Relaxed surfaces of Ga3AlO6 (R-3)

Miller indices refer to the conventional cell with roughly a = 5.0 Å, c = 27.0 Å. A slab's termination, or an adsorbate's site, needn't be the most stable one. Unless it was free, the lattice is the bulk crystal's, which may come from another functional.

A (0001) slab with H added as an adsorbate (2 Al, 6 Ga, 1 H and 12 O atoms, net moment 1 μB), relaxed in RPBE with the first 11 atoms held:
21
Lattice="5.0342 0 0 -2.5171 4.3598 0 0 0 22.365" pbc="T T F"
Ga 0 0 6.407
O 3.23 0.007 6.523
O 0.908 1.559 6.523
O 3.413 2.794 6.523
Al 2.517 1.453 7.456
Ga 0 2.907 7.721
O 1.747 0.133 8.748
O 4.045 1.446 8.748
O 1.759 2.78 8.748
Ga 0 0 9.642
Ga 2.517 1.453 10.223
O 3.545 0.014 11.119
O 0.75 1.291 11.101
O -1.724 3.008 11.089
Ga 0.045 2.926 12.041
Al 2.548 4.238 12.388
O 1.599 2.904 13.266
O -0.907 4.18 13.304
O -0.76 1.348 13.429
Ga 2.346 1.367 14.095
H -0.254 1.602 14.222

A (0001) slab (2 Al, 6 Ga and 12 O atoms), relaxed in RPBE with the first 11 atoms held:
20
Lattice="5.0342 0 0 -2.5171 4.3598 0 0 0 22.365" pbc="T T F"
Ga 0 0 6.407
O 3.23 0.007 6.523
O 0.908 1.559 6.523
O 3.413 2.794 6.523
Al 2.517 1.453 7.456
Ga 0 2.907 7.721
O 1.747 0.133 8.748
O 4.045 1.446 8.748
O 1.759 2.78 8.748
Ga 0 0 9.642
Ga 2.517 1.453 10.223
O 3.505 0.005 11.119
O 0.769 1.318 11.119
O 3.275 3.031 11.119
Ga -0.003 2.905 12.149
Al 2.515 4.359 12.411
O -0.715 1.446 13.347
O 1.619 3.017 13.345
O -0.91 4.252 13.347
Ga 2.515 1.451 13.464
